Relaxed structures from a DFT study of interstitial H in amorphous In2O3

They can include metastable forms and reference structures, such as a clean host or a free molecule. Learned potentials proposed many of the starting structures, and made any amorphous part.

A periodic cell (HIn72O108, charge +1), relaxed in r2SCAN:
181
Lattice="13.4489 0 0 0 13.4489 0 0 0 13.4489" pbc="T T T"
O 9.075 3.924 0.231
In 2.394 7.721 0.321
In 5.002 10.276 0.27
In 2.206 12.585 0.276
In 13.239 10.519 0.358
O 9.653 0.608 0.527
O 6.756 1.699 0.527
O 3.923 6.366 0.562
In 10.649 8.354 0.845
O 12.134 1.717 1.009
O 7.039 7.499 1.092
In 8.466 11.982 1.101
O 3.402 0.628 1.178
In 7.942 5.495 1.221
O 6.922 10.514 1.226
O 3.479 11.308 1.195
In 11.57 13.123 1.248
In 10.173 2.558 1.323
O 1.329 9.244 1.321
O 0.401 12.387 1.403
O 0.999 6.431 1.499
In 2.181 2.229 1.635
In 12.676 5.053 1.552
O 4.233 8.82 1.643
O 3.517 3.851 1.762
O 12.171 9.559 1.915
O 11.669 6.802 2.046
O 10.297 11.626 1.972
In 5.081 7.017 2.176
O 0.676 3.722 2.297
In 7.253 1.441 2.587
O 6.174 5.127 2.561
In 7.514 9.06 2.586
In 13.423 8.043 2.665
O 9.562 8.685 2.708
In 2.835 10.003 2.731
O 11.326 3.77 2.773
O 7.669 12.921 2.758
O 8.81 2.692 2.91
In 2.08 5.193 2.901
In 12.772 2.292 3.233
O 8.87 5.66 3.191
O 1.32 1.278 3.34
O 11.974 0.307 3.402
In 10.984 10.264 3.447
In 4.787 3.815 3.47
In 0.534 12.77 3.514
O 5.546 1.945 3.632
O 3.581 6.413 3.63
In 10.407 6.977 3.833
O 6.4 7.694 3.838
O 0.377 6.071 4.113
O 1.394 8.688 4.096
O 2.097 11.533 4.07
In 9.802 3.83 4.381
In 7.063 5.808 4.399
O 11.889 8.418 4.418
O 7.376 10.12 4.449
O 12.741 11.271 4.41
O 2.898 3.72 4.471
O 3.948 9.645 4.524
H 0.767 6.829 4.582
In 7.633 12.243 4.768
O 9.846 11.286 4.88
O 5.507 12.559 4.892
O 13.344 3.066 5.169
In 3.01 7.736 5.218
In 1.825 2.014 5.296
O 10.978 5.428 5.341
In 11.446 12.737 5.272
O 7.706 0.833 5.415
O 5.512 4.587 5.362
In 5.761 9.145 5.432
In 5.566 1.058 5.527
In 0.851 10.189 5.544
In 3.687 11.835 5.485
O 10.464 2.237 5.615
O 8.231 4.685 5.743
O 9.53 7.759 5.716
O 0.056 0.308 5.792
In 13.1 5.113 5.84
O 3.336 0.64 6.081
In 8.829 9.747 6.082
In 3.532 4.702 6.324
O 4.811 7.432 6.263
O 2.019 6.089 6.377
In 11.543 8.271 6.517
In 12.161 2.172 6.835
O 2.072 8.807 6.843
O 12.766 9.883 6.903
O 4.794 10.641 6.913
O 2.046 11.437 6.857
O 7.882 11.49 6.869
In 9.073 1.291 6.963
In 9.389 5.949 7.04
O 2.334 3.052 7.118
O 7.189 8.771 7.145
O 10.603 13.106 7.073
In 6.62 4.071 7.177
O 12.918 6.82 7.171
O 5.503 2.209 7.278
In 1.004 13.105 7.557
O 12.81 4.068 7.651
O 10.195 10.074 7.825
O 4.769 5.036 8.005
O 7.457 5.921 8.11
In 5.749 7.21 8.061
In 1.379 7.302 8.125
In 3.636 1.595 8.153
O 8.065 2.886 8.163
In 3.276 9.921 8.184
In 6.498 10.588 8.194
O 0.056 1.476 8.341
O 10.527 7.381 8.275
O 10.757 1.817 8.474
O 10.225 4.729 8.509
In 9.326 12.014 8.469
O 8.137 0.241 8.571
In 0.985 3.4 8.825
In 11.998 5.719 8.835
In 12.232 10.346 8.813
O 5.248 9.042 9.044
O 2.433 0.074 9.051
O 13.159 12.188 9.082
In 6.784 1.605 9.344
O 0.817 5.654 9.305
In 9.303 8.726 9.348
O 2.825 8.144 9.522
In 11.951 0.601 9.715
O 2.94 3.008 9.666
In 9.66 3.081 9.668
O 0.163 8.918 9.668
O 8.204 10.505 9.729
O 5.839 11.827 9.703
O 4.893 1.054 9.807
In 4.409 4.538 10.038
O 2.746 11.004 9.958
In 7.449 5.62 10.23
O 5.474 6.471 10.233
O 6.326 3.745 10.33
O 10.443 12.574 10.335
O 11.004 9.528 10.386
In 4.126 12.655 10.404
O 8.257 7.509 10.719
In 1.139 12.541 10.672
O 11.831 6.094 10.929
In 4.727 8.276 10.885
O 0.521 3.475 10.951
In 1.83 9.354 11.01
O 8.092 1.72 11.071
O 8.934 4.457 11.082
O 13.373 0.659 11.24
In 12.45 8.03 11.175
O 10.942 2.034 11.277
In 6.962 11.286 11.333
In 1.092 5.447 11.365
In 2.499 2.238 11.572
O 3.116 4.926 11.662
O 2.747 0.042 11.839
In 9.563 0.482 11.86
In 10.429 10.861 11.919
O 1.023 7.421 12.037
O 6.205 9.402 12.074
O 1.143 11.048 12.225
In 10.403 5.201 12.337
O 3.461 8.997 12.343
In 12.798 2.352 12.45
In 7.381 3.154 12.404
O 8.564 12.093 12.395
O 5.325 12.275 12.447
O 4.4 2.559 12.479
In 7.871 8.163 12.691
O 12.049 9.021 12.856
O 11.813 11.934 12.971
O 6.498 4.887 13.108
O 1.311 2.28 13.244
O 12.086 4.321 13.17
O 9.305 9.576 13.16
In 4.416 4.5 13.343
In 5.025 0.744 13.357
O 9.451 6.721 13.427

A periodic cell (HIn72O108, charge +1), relaxed in HSE06:
181
Lattice="13.4489 0 0 0 13.4489 0 0 0 13.4489" pbc="T T T"
O 9.043 3.919 0.225
In 2.216 12.534 0.245
In 2.35 7.703 0.313
In 5.038 10.272 0.285
In 13.256 10.457 0.372
O 9.665 0.609 0.51
O 6.721 1.693 0.527
O 3.845 6.339 0.614
In 10.693 8.318 0.858
O 12.129 1.7 0.99
O 3.35 0.623 1.13
O 7.044 7.501 1.071
In 8.484 11.99 1.12
In 7.924 5.504 1.209
O 6.963 10.512 1.226
O 3.506 11.3 1.174
In 11.582 13.111 1.219
In 10.177 2.565 1.299
O 1.357 9.222 1.327
O 0.418 12.356 1.375
In 2.149 2.221 1.612
In 12.659 5.034 1.561
O 0.952 6.429 1.577
O 4.284 8.845 1.654
O 3.503 3.823 1.764
O 12.21 9.506 1.951
O 10.314 11.633 1.975
O 11.674 6.767 2.116
In 5.06 7.025 2.171
O 0.663 3.706 2.295
In 7.244 1.435 2.564
O 6.148 5.147 2.555
In 7.519 9.057 2.584
O 9.565 8.687 2.689
In 2.852 10.018 2.72
O 11.317 3.734 2.784
In 0 8 2.8
O 7.677 12.927 2.768
O 8.809 2.665 2.884
In 2.08 5.184 2.898
In 12.764 2.262 3.223
O 8.835 5.659 3.178
O 12.004 0.277 3.389
O 1.315 1.27 3.35
In 11.006 10.255 3.43
In 4.786 3.817 3.454
In 0.545 12.748 3.461
O 5.57 1.967 3.631
O 3.565 6.442 3.616
In 10.356 6.995 3.823
O 6.408 7.711 3.822
O 2.131 11.58 4.042
O 1.45 8.795 4.08
O 0.547 5.996 4.306
In 9.744 3.813 4.362
In 7.034 5.824 4.382
O 11.887 8.388 4.422
O 7.399 10.136 4.448
O 12.773 11.269 4.409
O 2.916 3.734 4.47
O 3.994 9.696 4.512
In 7.6 12.252 4.778
O 9.896 11.238 4.885
O 5.489 12.589 4.91
H 1.176 6.254 5.034
O 13.314 3.006 5.163
In 3.049 7.815 5.184
In 1.837 2.06 5.278
O 5.505 4.603 5.343
O 10.884 5.434 5.296
In 11.465 12.7 5.28
O 7.688 0.826 5.427
In 5.79 9.181 5.43
In 5.56 1.084 5.519
In 3.679 11.85 5.482
In 0.853 10.214 5.556
O 10.43 2.302 5.659
O 8.201 4.728 5.738
O 9.542 7.788 5.725
In 12.878 5.017 5.783
O 13.369 0.305 5.892
O 3.31 0.684 6.074
In 8.852 9.774 6.104
O 4.845 7.486 6.246
In 3.549 4.716 6.311
O 2.147 6.193 6.35
In 11.572 8.24 6.504
In 12.152 2.089 6.841
O 2.073 8.848 6.834
O 2.026 11.48 6.833
O 12.768 9.85 6.917
O 4.784 10.67 6.927
O 7.876 11.499 6.869
In 9.054 1.296 6.956
In 9.354 5.992 7.041
O 10.54 13.121 7.028
O 2.325 3.091 7.109
O 12.913 6.758 7.131
O 7.199 8.805 7.144
O 5.477 2.249 7.241
In 6.616 4.087 7.161
O 12.774 4.033 7.633
In 0.978 13.114 7.584
O 10.198 10.127 7.872
O 4.779 5.049 7.99
In 5.753 7.234 8.046
In 3.622 1.616 8.132
O 7.447 5.94 8.108
In 1.386 7.304 8.068
O 8.048 2.899 8.162
In 3.279 9.927 8.18
In 6.495 10.599 8.197
O 10.527 7.415 8.263
O 0.049 1.481 8.39
O 10.749 1.8 8.488
O 10.217 4.762 8.473
In 9.314 12.043 8.473
O 8.126 0.261 8.576
In 0.966 3.401 8.802
In 11.998 5.719 8.815
In 12.233 10.333 8.822
O 2.429 0.088 9.043
O 5.246 9.044 9.038
O 13.141 12.183 9.104
O 0.824 5.662 9.253
In 6.789 1.626 9.354
In 9.328 8.756 9.376
O 2.809 8.155 9.484
In 9.671 3.113 9.627
O 4.898 1.047 9.746
O 2.931 3.018 9.664
O 0.151 8.921 9.695
O 8.198 10.522 9.741
O 5.815 11.802 9.718
In 11.943 0.622 9.757
O 2.733 11.011 9.941
In 4.429 4.539 10.012
In 7.454 5.639 10.218
O 5.49 6.491 10.21
O 6.331 3.767 10.334
O 11.018 9.543 10.425
O 10.423 12.606 10.361
In 4.11 12.67 10.369
O 8.267 7.522 10.726
In 1.121 12.532 10.679
O 0.516 3.51 10.927
O 11.788 6.103 10.893
In 4.744 8.283 10.877
In 1.843 9.346 10.99
O 8.048 1.72 11.1
O 8.937 4.464 11.054
In 12.456 8.008 11.18
O 13.367 0.657 11.267
O 10.931 2.045 11.273
In 1.177 5.45 11.288
In 6.948 11.302 11.34
In 2.49 2.215 11.551
O 3.178 4.975 11.626
O 2.732 0.029 11.816
In 9.532 0.506 11.856
In 10.406 10.895 11.915
O 1.042 7.376 12.019
O 6.214 9.413 12.084
O 1.147 11.031 12.22
In 10.386 5.205 12.322
O 3.455 8.95 12.319
In 12.797 2.381 12.439
In 7.362 3.16 12.414
O 8.554 12.091 12.41
O 5.324 12.299 12.444
O 4.366 2.556 12.477
In 7.903 8.184 12.697
O 12.131 8.904 12.91
O 11.828 11.86 12.995
O 6.462 4.862 13.134
O 9.369 9.547 13.147
O 1.312 2.362 13.213
O 12.018 4.3 13.203
In 4.386 4.499 13.345
In 4.999 0.749 13.352
O 9.465 6.71 13.436

A periodic cell (HIn72O108, charge +1), relaxed in r2SCAN:
181
Lattice="13.4489 0 0 0 13.4489 0 0 0 13.4489" pbc="T T T"
O 9.096 3.892 0.225
In 2.468 7.67 0.247
In 5.028 10.292 0.272
In 2.197 12.619 0.281
In 13.273 10.475 0.403
O 9.653 0.559 0.506
O 6.762 1.68 0.505
O 4.088 6.431 0.453
In 10.667 8.325 0.89
O 12.12 1.689 0.988
O 7.082 7.491 1.135
In 8.476 11.988 1.083
O 3.451 0.615 1.189
In 7.957 5.472 1.218
O 6.96 10.501 1.226
O 3.467 11.307 1.165
In 11.605 13.104 1.232
In 10.164 2.509 1.328
O 1.08 6.317 1.3
O 1.403 9.168 1.3
O 0.415 12.346 1.436
In 2.213 2.208 1.62
O 3.516 3.871 1.745
In 12.67 5.007 1.664
O 4.302 8.856 1.668
O 10.33 11.58 1.902
O 12.256 9.455 2.001
O 11.649 6.789 2.065
O 0.69 3.612 2.223
In 5.079 7.019 2.191
In 0.133 7.848 2.522
In 7.229 1.424 2.567
O 6.166 5.116 2.555
In 7.534 9.047 2.607
In 2.839 10.02 2.705
O 11.31 3.697 2.786
O 9.607 8.67 2.796
O 7.698 12.915 2.757
O 8.787 2.671 2.902
In 2.007 5.149 2.929
In 12.8 2.259 3.248
O 8.876 5.629 3.188
O 1.365 1.256 3.349
O 11.97 0.287 3.396
In 11.003 10.307 3.417
In 4.775 3.81 3.459
O 5.548 1.946 3.639
O 3.491 6.461 3.563
In 0.539 12.774 3.555
O 0.211 5.959 3.795
In 10.428 6.915 3.869
O 6.402 7.656 3.859
O 1.164 8.732 4.149
O 2.105 11.528 4.082
In 9.806 3.789 4.38
In 7.076 5.765 4.388
O 7.297 10.104 4.442
O 12.716 11.265 4.421
O 2.901 3.745 4.469
O 3.838 9.572 4.517
O 11.858 8.444 4.634
H 12.838 8.447 4.612
In 7.623 12.221 4.761
O 9.826 11.256 4.867
O 5.5 12.558 4.879
O 13.37 3.078 5.155
In 2.801 7.709 5.163
In 1.835 2.033 5.301
O 10.982 5.403 5.338
In 11.449 12.743 5.3
O 7.711 0.798 5.438
O 5.509 4.585 5.36
In 5.65 9.056 5.4
In 5.577 1.054 5.53
In 3.682 11.857 5.493
O 10.468 2.191 5.608
In 0.845 10.272 5.609
O 0.099 0.237 5.744
O 8.232 4.641 5.743
In 13.236 5.281 5.715
O 9.55 7.734 5.738
In 8.752 9.694 6.032
O 3.348 0.649 6.089
In 3.532 4.772 6.31
O 1.896 6.049 6.336
O 4.623 7.367 6.272
In 12.142 2.347 6.837
In 11.423 8.36 6.759
O 2.006 8.816 6.846
O 4.765 10.604 6.877
O 7.872 11.445 6.866
O 2.069 11.467 6.891
In 9.086 1.257 6.979
In 9.398 5.891 7.04
O 7.088 8.71 7.05
O 12.726 9.971 6.952
O 2.383 3.078 7.11
O 10.58 13.043 7.098
In 6.62 4.052 7.183
O 12.866 6.902 7.205
O 5.532 2.189 7.29
O 12.911 4.181 7.56
In 1.018 13.158 7.553
O 10.153 9.968 7.813
O 4.76 5.021 8.012
In 5.695 7.162 8.02
O 7.451 5.9 8.112
In 1.329 7.332 8.149
In 3.653 1.614 8.154
O 8.076 2.869 8.168
In 3.261 9.902 8.171
In 6.469 10.54 8.156
O 0.052 1.541 8.281
O 10.299 4.634 8.437
O 10.444 7.296 8.376
O 10.764 1.817 8.45
In 9.306 11.965 8.464
O 8.143 0.212 8.591
In 1.017 3.443 8.8
In 12.018 5.698 8.824
In 12.243 10.412 8.883
O 5.248 9.003 9.023
O 2.43 0.113 9.059
O 13.184 12.236 9.079
In 6.793 1.592 9.34
O 0.839 5.662 9.326
In 9.284 8.698 9.414
O 2.813 8.159 9.505
In 11.961 0.609 9.677
O 2.949 3.013 9.668
In 9.664 3.067 9.674
O 0.151 8.947 9.685
O 8.181 10.475 9.698
O 5.819 11.782 9.673
O 4.905 1.044 9.811
O 2.731 11.015 9.94
In 4.4 4.536 10.063
In 7.434 5.613 10.244
O 5.456 6.454 10.233
O 6.327 3.738 10.338
O 10.473 12.538 10.312
O 11.001 9.527 10.405
In 4.124 12.645 10.377
In 1.145 12.547 10.689
O 8.219 7.5 10.762
O 11.877 6.074 10.935
In 4.758 8.274 10.884
O 0.532 3.463 10.959
In 1.843 9.369 11.011
O 8.112 1.713 11.062
O 8.968 4.477 11.064
O 13.367 0.667 11.21
In 12.463 8.025 11.195
O 10.944 2.024 11.263
In 6.962 11.276 11.305
In 1.053 5.441 11.401
In 2.488 2.234 11.563
O 3.087 4.909 11.689
O 2.778 0.026 11.834
In 9.58 0.454 11.83
O 1.045 7.447 12
In 10.454 10.84 11.966
O 6.228 9.399 12.078
O 1.145 11.043 12.24
O 3.489 9.015 12.322
In 7.406 3.139 12.4
In 10.436 5.178 12.36
O 8.585 12.056 12.364
O 5.356 12.263 12.434
In 12.803 2.344 12.456
O 4.39 2.561 12.473
In 7.878 8.158 12.734
O 12.062 8.999 12.894
O 11.872 11.902 12.971
O 6.53 4.871 13.103
O 1.311 2.092 13.236
O 12.121 4.322 13.213
O 9.333 9.549 13.203
In 5.028 0.737 13.314
In 4.435 4.5 13.343
O 9.468 6.699 13.439

A periodic cell (HIn72O108, charge +1), relaxed in HSE06:
181
Lattice="13.4489 0 0 0 13.4489 0 0 0 13.4489" pbc="T T T"
O 9.07 3.886 0.227
In 2.368 7.586 0.187
In 2.228 12.556 0.245
In 5.147 10.326 0.295
In 13.293 10.425 0.407
O 9.669 0.562 0.483
O 6.752 1.688 0.526
O 4.021 6.448 0.539
In 10.701 8.302 0.885
O 12.12 1.67 0.952
O 3.412 0.601 1.143
O 7.107 7.494 1.112
O 3.514 11.269 1.107
In 8.525 12.059 1.104
In 7.956 5.491 1.211
O 7.096 10.526 1.177
In 11.64 13.097 1.193
In 10.184 2.521 1.31
O 1.027 6.29 1.31
O 1.504 9.108 1.37
O 0.448 12.316 1.397
In 2.193 2.196 1.604
In 12.659 4.995 1.673
O 3.509 3.848 1.758
O 4.661 9.014 1.852
O 10.359 11.627 1.927
O 12.29 9.456 2.025
O 11.655 6.784 2.102
O 0.69 3.595 2.234
In 5.068 7.041 2.223
In 7.245 1.447 2.575
O 6.144 5.139 2.564
In 0.142 7.833 2.556
In 7.497 9.056 2.593
In 2.965 10.022 2.683
O 11.329 3.668 2.788
O 9.595 8.68 2.759
O 7.679 12.937 2.768
O 8.831 2.644 2.905
In 2.001 5.144 2.932
O 8.872 5.621 3.177
In 12.814 2.245 3.266
O 12.021 0.275 3.376
O 1.376 1.233 3.368
In 10.999 10.3 3.405
In 4.78 3.817 3.462
O 3.434 6.519 3.541
In 0.552 12.739 3.496
O 5.578 1.973 3.654
O 0.219 5.923 3.812
In 10.4 6.936 3.864
O 6.426 7.643 3.881
O 2.125 11.519 4.037
O 1.056 8.672 4.249
In 9.824 3.787 4.38
In 7.087 5.758 4.379
O 7.265 10.111 4.434
O 12.732 11.281 4.426
O 2.922 3.777 4.477
O 11.818 8.458 4.645
H 12.801 8.451 4.617
O 3.789 9.549 4.551
In 7.584 12.217 4.762
O 9.829 11.221 4.862
O 5.462 12.569 4.894
O 13.399 3.067 5.152
In 2.754 7.71 5.181
In 1.869 2.077 5.284
O 10.964 5.421 5.319
In 11.449 12.727 5.294
O 5.507 4.607 5.359
In 5.622 9.042 5.385
O 7.696 0.773 5.459
In 5.577 1.059 5.528
In 3.644 11.879 5.505
O 10.472 2.215 5.626
In 0.82 10.265 5.614
O 8.23 4.646 5.735
In 13.21 5.269 5.72
O 9.523 7.744 5.74
O 13.386 0.297 5.859
In 8.725 9.696 6.026
O 3.322 0.674 6.079
In 3.539 4.798 6.322
O 4.589 7.373 6.285
O 1.895 6.051 6.353
In 12.187 2.262 6.814
In 11.403 8.36 6.759
O 1.987 8.833 6.871
O 4.725 10.623 6.89
O 7.843 11.431 6.864
O 2.012 11.503 6.853
In 9.088 1.257 6.972
In 9.385 5.904 7.025
O 7.042 8.726 7.025
O 12.713 9.951 6.972
O 2.389 3.095 7.114
O 10.514 13.033 7.054
In 6.618 4.057 7.169
O 12.847 6.894 7.21
O 5.513 2.207 7.262
O 12.886 4.151 7.543
In 0.98 13.17 7.575
O 10.14 9.978 7.83
O 4.768 5.021 8.014
In 5.686 7.17 8.012
In 3.644 1.632 8.145
O 7.438 5.908 8.093
In 1.318 7.329 8.138
In 6.442 10.536 8.149
O 8.062 2.868 8.165
In 3.252 9.89 8.175
O 0.057 1.548 8.35
O 10.773 1.806 8.442
O 10.272 4.662 8.43
O 10.423 7.312 8.363
In 9.284 11.968 8.441
O 8.146 0.222 8.596
In 1.008 3.442 8.783
In 12.002 5.687 8.803
In 12.26 10.394 8.895
O 2.433 0.113 9.041
O 5.239 8.997 9.027
O 13.166 12.232 9.105
In 6.8 1.598 9.34
O 0.836 5.649 9.289
In 9.309 8.718 9.439
O 2.802 8.159 9.488
In 9.673 3.081 9.638
In 11.951 0.63 9.709
O 2.949 3.029 9.681
O 0.152 8.946 9.721
O 8.18 10.485 9.7
O 5.794 11.756 9.684
O 4.911 1.038 9.766
O 2.718 11.016 9.928
In 4.427 4.542 10.059
In 7.454 5.626 10.213
O 5.478 6.469 10.221
O 6.336 3.761 10.347
O 10.449 12.566 10.325
In 4.107 12.657 10.34
O 11.028 9.541 10.433
In 1.126 12.54 10.697
O 8.227 7.508 10.76
O 0.528 3.471 10.938
O 11.829 6.079 10.897
In 4.779 8.276 10.892
O 8.964 4.472 11.047
In 1.865 9.357 11.001
O 8.064 1.718 11.085
O 10.929 2.033 11.243
In 12.462 7.998 11.196
O 13.337 0.639 11.253
In 1.123 5.411 11.332
In 6.962 11.297 11.297
In 2.513 2.216 11.557
O 3.148 4.961 11.684
O 2.76 0.012 11.808
In 9.546 0.488 11.817
O 1.059 7.379 11.947
In 10.419 10.911 11.916
O 6.244 9.415 12.08
O 1.163 11.019 12.245
In 10.422 5.174 12.344
O 3.476 8.932 12.327
In 12.808 2.363 12.447
In 7.39 3.157 12.409
O 8.578 12.073 12.365
O 5.38 12.297 12.441
O 4.382 2.567 12.492
In 7.92 8.177 12.733
O 12.224 8.822 12.983
O 11.88 11.812 12.992
O 6.498 4.854 13.145
O 9.442 9.5 13.109
O 1.325 2.198 13.208
O 12.055 4.291 13.244
In 5.034 0.751 13.331
In 4.42 4.521 13.371
O 9.483 6.684 13.439

A periodic cell (HIn72O108, charge +1), relaxed in r2SCAN:
181
Lattice="13.4489 0 0 0 13.4489 0 0 0 13.4489" pbc="T T T"
O 9.078 3.913 0.237
In 5.067 10.39 0.197
In 2.322 7.645 0.256
In 2.147 12.835 0.349
In 13.299 10.482 0.403
O 9.652 0.569 0.508
O 6.741 1.733 0.452
O 3.999 6.509 0.549
In 10.63 8.351 0.845
O 12.103 1.674 1.025
O 3.385 11.322 0.994
O 7.064 7.51 1.08
O 7.024 10.602 1.113
In 8.527 12.056 1.077
In 7.936 5.513 1.211
O 3.569 0.654 1.269
In 10.151 2.524 1.332
O 0.977 6.339 1.336
In 11.608 13.087 1.272
O 1.472 9.12 1.522
O 0.412 12.332 1.462
In 2.275 2.241 1.638
O 3.501 3.938 1.742
In 12.636 5.015 1.655
O 4.721 9.102 1.838
O 12.25 9.485 1.944
O 10.345 11.58 1.948
O 11.582 6.782 2.006
O 0.698 3.618 2.165
In 5.074 7.086 2.21
In 7.19 1.462 2.523
In 7.428 9.124 2.528
O 6.146 5.163 2.56
In 13.42 7.864 2.631
In 3.036 10.11 2.645
O 9.514 8.703 2.695
O 7.697 12.966 2.747
O 11.312 3.695 2.792
O 8.776 2.666 2.902
In 1.978 5.178 2.932
In 12.818 2.263 3.216
O 8.859 5.624 3.181
O 1.381 1.251 3.325
O 11.991 0.293 3.424
In 11.003 10.219 3.442
In 4.757 3.86 3.464
O 5.541 1.995 3.634
O 3.476 6.484 3.561
In 0.56 12.767 3.582
O 0.181 5.938 3.816
In 10.358 6.972 3.836
O 6.415 7.679 3.864
O 2.123 11.472 4.086
In 9.79 3.806 4.369
In 7.068 5.792 4.398
O 1.033 8.507 4.427
O 7.279 10.138 4.416
O 12.741 11.262 4.435
O 2.874 3.731 4.468
O 11.805 8.398 4.466
O 3.782 9.494 4.524
In 7.615 12.246 4.74
O 9.821 11.259 4.845
O 5.479 12.575 4.831
H 0.362 8.003 4.923
O 13.352 3.061 5.151
In 1.813 1.992 5.307
O 10.949 5.41 5.345
In 2.916 7.647 5.253
In 11.415 12.72 5.253
O 5.484 4.594 5.37
In 5.669 9.094 5.388
O 7.693 0.807 5.453
In 5.57 1.074 5.511
In 3.682 11.907 5.533
O 10.447 2.216 5.616
In 0.867 10.309 5.644
O 0.221 0.247 5.729
O 8.207 4.634 5.734
In 13.183 5.231 5.713
O 9.455 7.721 5.722
In 8.754 9.71 6.014
O 3.374 0.646 6.099
In 3.52 4.692 6.346
O 4.729 7.386 6.292
O 1.937 6.029 6.372
In 11.455 8.322 6.563
In 12.123 2.329 6.838
O 7.883 11.472 6.841
O 2.052 8.807 6.881
O 12.75 9.909 6.918
O 4.784 10.612 6.853
O 2.093 11.472 6.921
In 9.08 1.27 6.974
In 9.396 5.894 7.014
O 2.364 3.031 7.129
O 12.897 6.881 7.144
O 7.111 8.748 7.085
O 10.62 13.078 7.069
In 6.614 4.053 7.18
O 5.528 2.18 7.3
O 12.887 4.159 7.58
In 1.037 13.163 7.581
O 10.183 9.995 7.768
O 4.76 4.991 8.031
O 7.459 5.899 8.098
In 5.741 7.193 8.057
In 6.492 10.561 8.149
In 3.669 1.619 8.191
O 8.066 2.869 8.174
In 1.319 7.323 8.165
In 3.307 9.878 8.188
O 0.051 1.536 8.283
O 10.5 7.328 8.287
In 9.346 11.969 8.431
O 10.773 1.815 8.468
O 10.264 4.662 8.464
O 8.18 0.213 8.596
In 1.008 3.434 8.814
In 11.995 5.724 8.799
In 12.254 10.354 8.829
O 5.233 9.041 9.046
O 2.462 0.102 9.078
O 13.201 12.191 9.066
In 6.809 1.572 9.345
O 0.816 5.62 9.328
In 9.312 8.703 9.344
O 2.829 8.105 9.534
O 0.155 8.858 9.632
O 5.878 11.839 9.644
In 11.993 0.597 9.683
O 2.921 3.016 9.71
In 9.665 3.061 9.675
O 8.214 10.483 9.667
O 4.918 1.066 9.867
O 2.768 10.981 9.951
In 4.409 4.529 10.083
In 7.466 5.614 10.22
O 5.5 6.471 10.209
O 10.514 12.541 10.291
O 6.336 3.74 10.372
O 11.019 9.526 10.367
In 4.16 12.622 10.374
O 8.251 7.508 10.704
In 1.159 12.458 10.691
O 11.863 6.065 10.924
In 4.726 8.247 10.904
O 8.159 1.741 11.045
In 1.838 9.316 10.999
O 0.056 0.707 11.135
O 0.62 3.437 11.114
O 8.972 4.467 11.075
In 12.431 8.023 11.178
O 11.009 1.98 11.276
In 7.02 11.287 11.276
In 1.098 5.45 11.389
In 2.373 2.081 11.545
O 3.165 5.15 11.665
In 9.603 0.456 11.821
O 2.806 13.396 11.835
In 10.502 10.854 11.933
O 0.989 7.438 12.006
O 6.218 9.422 12.025
O 1.046 10.922 12.158
O 8.631 12.076 12.335
In 7.428 3.183 12.382
In 10.441 5.181 12.365
O 3.46 8.963 12.374
O 5.406 12.309 12.388
In 12.812 2.281 12.516
O 4.202 2.611 12.506
In 7.872 8.167 12.676
O 12.065 9.024 12.87
O 11.885 11.941 12.974
O 6.493 4.891 13.107
O 9.344 9.546 13.096
In 5.015 0.793 13.249
O 12.082 4.257 13.23
O 1.297 1.686 13.341
In 4.406 4.585 13.338
O 9.444 6.706 13.397
